Relaxed crystal structures

Sr4Al6O12Se (I-43m), relaxed in HSE06:
{"group": "I-43m", "cell": {"a": 9.316}, "sites": [["Sr", "8c", 0.1918, 0.1918, 0.1918], ["Al", "12d", 0.25, 0.5, 0], ["O", "24g", 0.1536, 0.1536, 0.4524], ["Se", "2a", 0, 0, 0]]}

Sr8Al11SbO24Se2 (P-4), relaxed in HSE06:
{"group": "P-4", "cell": {"a": 9.459, "c": 9.244}, "sites": [["Sr", "4h", 0.1708, 0.3001, 0.4473], ["Sr", "4h", 0.2034, 0.6821, 0.0741], ["Al", "1a", 0, 0, 0], ["Al", "1b", 0, 0, 0.5], ["Al", "1c", 0.5, 0.5, 0], ["Al", "4h", 0.0095, 0.2457, 0.7584], ["Al", "4h", 0.2335, 0.5131, 0.7565], ["Sb", "1d", 0.5, 0.5, 0.5], ["O", "4h", 0.0362, 0.8439, 0.5965], ["O", "4h", 0.0716, 0.137, 0.8958], ["O", "4h", 0.1338, 0.6557, 0.8201], ["O", "4h", 0.1554, 0.3508, 0.7098], ["O", "4h", 0.3131, 0.575, 0.5966], ["O", "4h", 0.3451, 0.4688, 0.9018], ["Se", "2g", 0, 0.5, 0.2545]]}

Sr7CdAl12O24Se2 (R3m), relaxed in HSE06:
{"group": "R3m", "cell": {"a": 13.096, "c": 16.045}, "sites": [["Sr", "3a", 0, 0, 0], ["Sr", "9b", 0.1253, 0.8747, 0.2515], ["Sr", "9b", 0.1256, 0.8744, 0.7538], ["Cd", "3a", 0, 0, 0.5015], ["Al", "18c", 0.0001, 0.2469, 0.4396], ["Al", "18c", 0.0835, 0.4157, 0.6075], ["O", "9b", 0.0922, 0.9078, 0.4392], ["O", "9b", 0.0997, 0.9003, 0.9362], ["O", "9b", 0.1944, 0.8056, 0.138], ["O", "9b", 0.2025, 0.7975, 0.6467], ["O", "18c", 0.0057, 0.3028, 0.3392], ["O", "18c", 0.0389, 0.3668, 0.5058], ["Se", "3a", 0, 0, 0.1873], ["Se", "3a", 0, 0, 0.6666]]}

TlSr8Al11O24Se2 (P-4), relaxed in HSE06:
{"group": "P-4", "cell": {"a": 9.441, "c": 9.261}, "sites": [["Tl", "1a", 0, 0, 0], ["Sr", "4h", 0.1828, 0.2981, 0.4277], ["Sr", "4h", 0.1991, 0.6723, 0.0533], ["Al", "1b", 0, 0, 0.5], ["Al", "1c", 0.5, 0.5, 0], ["Al", "1d", 0.5, 0.5, 0.5], ["Al", "4h", 0.0118, 0.2643, 0.7441], ["Al", "4h", 0.2537, 0.5091, 0.7426], ["O", "4h", 0.0334, 0.8455, 0.5981], ["O", "4h", 0.0764, 0.1851, 0.9018], ["O", "4h", 0.1498, 0.6561, 0.7913], ["O", "4h", 0.1547, 0.3651, 0.6822], ["O", "4h", 0.3439, 0.4631, 0.9035], ["O", "4h", 0.3613, 0.5696, 0.6034], ["Se", "2g", 0, 0.5, 0.2462]]}

Sr8Al12PoO24Se (P-43m), relaxed in HSE06:
{"group": "P-43m", "cell": {"a": 9.367}, "sites": [["Sr", "4e", 0.2048, 0.2048, 0.2048], ["Sr", "4e", 0.6972, 0.6972, 0.6972], ["Al", "12h", 0.2501, 0.5, 0], ["Po", "1a", 0, 0, 0], ["O", "12i", 0.1558, 0.1558, 0.4598], ["O", "12i", 0.3456, 0.3456, 0.9585], ["Se", "1b", 0.5, 0.5, 0.5]]}

RaSr7Al12O24Se2 (R3m), relaxed in r2SCAN:
{"group": "R3m", "cell": {"a": 13.223, "c": 16.225}, "sites": [["Ra", "3a", 0, 0, 0], ["Sr", "3a", 0, 0, 0.4762], ["Sr", "9b", 0.1284, 0.8716, 0.7383], ["Sr", "9b", 0.132, 0.868, 0.2404], ["Al", "18c", 0.0008, 0.2517, 0.4246], ["Al", "18c", 0.0809, 0.4142, 0.5918], ["O", "9b", 0.1018, 0.8982, 0.4233], ["O", "9b", 0.1051, 0.8949, 0.924], ["O", "9b", 0.2019, 0.7981, 0.1216], ["O", "9b", 0.2031, 0.7969, 0.6245], ["O", "18c", 0.0049, 0.309, 0.8271], ["O", "18c", 0.0089, 0.3133, 0.3277], ["Se", "3a", 0, 0, 0.2046], ["Se", "3a", 0, 0, 0.6718]]}

Sr7MgAl12O24Se2 (R3m), relaxed in r2SCAN:
{"group": "R3m", "cell": {"a": 13.015, "c": 16.025}, "sites": [["Sr", "3a", 0, 0, 0], ["Sr", "9b", 0.1224, 0.8776, 0.754], ["Sr", "9b", 0.1256, 0.8744, 0.2481], ["Mg", "3a", 0, 0, 0.4826], ["Al", "18c", 0.0015, 0.2453, 0.4382], ["Al", "18c", 0.0834, 0.4142, 0.608], ["O", "9b", 0.0862, 0.9138, 0.4388], ["O", "9b", 0.1008, 0.8992, 0.935], ["O", "9b", 0.1929, 0.8071, 0.1342], ["O", "9b", 0.2033, 0.7967, 0.6504], ["O", "18c", 0.009, 0.3037, 0.3383], ["O", "18c", 0.0439, 0.3652, 0.5055], ["Se", "3a", 0, 0, 0.1867], ["Se", "3a", 0, 0, 0.6564]]}

Sr8GaAl11O24Se2 (P-4), relaxed in r2SCAN:
{"group": "P-4", "cell": {"a": 9.345, "c": 9.317}, "sites": [["Sr", "4h", 0.19, 0.3057, 0.4393], ["Sr", "4h", 0.1941, 0.6868, 0.0566], ["Ga", "1a", 0, 0, 0], ["Al", "1b", 0, 0, 0.5], ["Al", "1c", 0.5, 0.5, 0], ["Al", "1d", 0.5, 0.5, 0.5], ["Al", "4h", 0.0028, 0.2527, 0.7487], ["Al", "4h", 0.2506, 0.5024, 0.7485], ["O", "4h", 0.0439, 0.846, 0.5965], ["O", "4h", 0.0553, 0.1606, 0.9033], ["O", "4h", 0.1527, 0.6548, 0.7957], ["O", "4h", 0.154, 0.3506, 0.6988], ["O", "4h", 0.3451, 0.4565, 0.9042], ["O", "4h", 0.3496, 0.5522, 0.598], ["Se", "2g", 0, 0.5, 0.2496]]}

Sr8Al12O24TeSe (P-43m), relaxed in HSE06:
{"group": "P-43m", "cell": {"a": 9.354}, "sites": [["Sr", "4e", 0.2014, 0.2014, 0.2014], ["Sr", "4e", 0.6955, 0.6955, 0.6955], ["Al", "12h", 0.2501, 0.5, 0], ["O", "12i", 0.155, 0.155, 0.4577], ["O", "12i", 0.346, 0.346, 0.9566], ["Te", "1a", 0, 0, 0], ["Se", "1b", 0.5, 0.5, 0.5]]}

Sr8InAl11O24Se2 (P-4), relaxed in HSE06:
{"group": "P-4", "cell": {"a": 9.416, "c": 9.276}, "sites": [["Sr", "4h", 0.1826, 0.2995, 0.4301], ["Sr", "4h", 0.1996, 0.675, 0.0545], ["In", "1a", 0, 0, 0], ["Al", "1b", 0, 0, 0.5], ["Al", "1c", 0.5, 0.5, 0], ["Al", "1d", 0.5, 0.5, 0.5], ["Al", "4h", 0.011, 0.2615, 0.745], ["Al", "4h", 0.2529, 0.5092, 0.7438], ["O", "4h", 0.0349, 0.8446, 0.5966], ["O", "4h", 0.0735, 0.175, 0.899], ["O", "4h", 0.1497, 0.6568, 0.7931], ["O", "4h", 0.1548, 0.3632, 0.6855], ["O", "4h", 0.3438, 0.463, 0.9037], ["O", "4h", 0.3597, 0.5681, 0.6028], ["Se", "2g", 0, 0.5, 0.2454]]}

Sr7ZnAl12O24Se2 (R3m), relaxed in HSE06:
{"group": "R3m", "cell": {"a": 13.014, "c": 15.986}, "sites": [["Sr", "3a", 0, 0, 0], ["Sr", "9b", 0.1228, 0.8772, 0.7533], ["Sr", "9b", 0.1244, 0.8756, 0.2488], ["Zn", "3a", 0, 0, 0.4912], ["Al", "18c", 0.0006, 0.2445, 0.4389], ["Al", "18c", 0.0833, 0.4145, 0.6078], ["O", "9b", 0.0862, 0.9138, 0.4404], ["O", "9b", 0.1001, 0.8999, 0.935], ["O", "9b", 0.1916, 0.8084, 0.1353], ["O", "9b", 0.2025, 0.7975, 0.6498], ["O", "18c", 0.0077, 0.3017, 0.3381], ["O", "18c", 0.0443, 0.3665, 0.5048], ["Se", "3a", 0, 0, 0.1855], ["Se", "3a", 0, 0, 0.6507]]}

Sr8BiAl11O24Se2 (P-4), relaxed in HSE06:
{"group": "P-4", "cell": {"a": 9.468, "c": 9.272}, "sites": [["Sr", "4h", 0.1798, 0.2964, 0.4243], ["Sr", "4h", 0.2019, 0.6668, 0.0529], ["Bi", "1a", 0, 0, 0], ["Al", "1b", 0, 0, 0.5], ["Al", "1c", 0.5, 0.5, 0], ["Al", "1d", 0.5, 0.5, 0.5], ["Al", "4h", 0.015, 0.2688, 0.7406], ["Al", "4h", 0.2546, 0.5122, 0.7402], ["O", "4h", 0.0298, 0.844, 0.5967], ["O", "4h", 0.084, 0.1882, 0.8951], ["O", "4h", 0.149, 0.6576, 0.7905], ["O", "4h", 0.1538, 0.3723, 0.675], ["O", "4h", 0.3441, 0.4655, 0.9023], ["O", "4h", 0.3654, 0.5749, 0.6051], ["Se", "2g", 0, 0.5, 0.2433]]}

BaSr7Al12O24Se2 (R3m), relaxed in HSE06:
{"group": "R3m", "cell": {"a": 13.204, "c": 16.195}, "sites": [["Ba", "3a", 0, 0, 0], ["Sr", "3a", 0, 0, 0.4883], ["Sr", "9b", 0.1281, 0.8719, 0.7461], ["Sr", "9b", 0.13, 0.87, 0.2465], ["Al", "18c", 0.0006, 0.2508, 0.4319], ["Al", "18c", 0.0817, 0.4148, 0.599], ["O", "9b", 0.1003, 0.8997, 0.4307], ["O", "9b", 0.1034, 0.8966, 0.9306], ["O", "9b", 0.2013, 0.7987, 0.1307], ["O", "9b", 0.2025, 0.7975, 0.6329], ["O", "18c", 0.0033, 0.306, 0.8335], ["O", "18c", 0.0068, 0.3091, 0.3338], ["Se", "3a", 0, 0, 0.1984], ["Se", "3a", 0, 0, 0.6815]]}
